Monoclinic Ti4In2Sn5Ge from first principles

This crystal was derived from Ti2GaGe3 (Amm2; itself a constructed crystal) by replacing 83.3% of the Ge by Sn in an ordered pattern, then replacing Ga by In.

We optimised the atoms and lattice with plane-wave r2SCAN in VASP, keeping the symmetry. We then ran the hybrid HSE06 (VASP) on the result. For comparison we relaxed it with PBEsol (GPAW) and the machine-learned potential PET-OMat-S.

Computing times, on virtual CPUs of a shared Intel Xeon server
Method | k-points | One run
r2SCAN (VASP) | 6×6×4 | not given
r2SCAN (GPAW) | 6×6×4 | 4.6 min on 8 CPUs
PBEsol (GPAW) | 6×6×4 | 1.7 min on 8 CPUs
LAK (VASP) | 6×6×4 | not given
TM (VASP) | 6×6×4 | not given
HSE06 (VASP) | 6×6×4 | not given
PET-OMat-S | n/a | under 1 s on 1 CPU
One run is the wall time to compute the 12-atom cell from scratch, at fixed geometry with those k-points, plus any analysis of its bands, orbitals and charges, which differs between methods. HSE06 (VASP) takes its exact exchange from every second k-point along each axis.

HSE06 tends to make a metal's bands too wide and its moments too large, so a GGA is often nearer to measurement. The density of states is a broadened average over interpolated bands, and can be 20% or more from the value at the Fermi level itself.

The crystal is monoclinic (Cm). Its primitive cell in fractional coordinates:
a, b, c = 5.695, 5.695, 7.804 Å; α, β, γ = 100.31°, 100.31°, 91.15°
Ti 0.9987 0.9988 0.9947
Ti 0.4988 0.4987 0.9947
Ti 0.1483 0.6483 0.6039
Ti 0.6537 0.1537 0.6058
In 0.827 0.8251 0.3039
In 0.3251 0.327 0.3039
Sn 0.1728 0.161 0.6682
Sn 0.661 0.6728 0.6682
Sn 0.9846 0.4846 0.938
Sn 0.3256 0.8256 0.2928
Sn 0.8215 0.3215 0.2944
Ge 0.4834 0.9834 0.9334

At 0 K, PET-OMat-S finds no imaginary vibration in a supercell of 48 atoms.

Formation energy (eV/atom): r2SCAN gives −0.171, PBEsol gives −0.255, PET-OMat-S gives −0.158
Volume per atom (Å³): r2SCAN gives 20.38, PBEsol gives 19.76, PET-OMat-S gives 20.82
Bulk modulus (GPa): PET-OMat-S gives 82
Density of states within 0.4 eV of E_F (states/eV per atom): r2SCAN gives 0.46, HSE06 gives 0.34, PBEsol gives 0.48

It has no band gap in r2SCAN, and the states at the Fermi level are mainly Ti d. It has none in HSE06 either.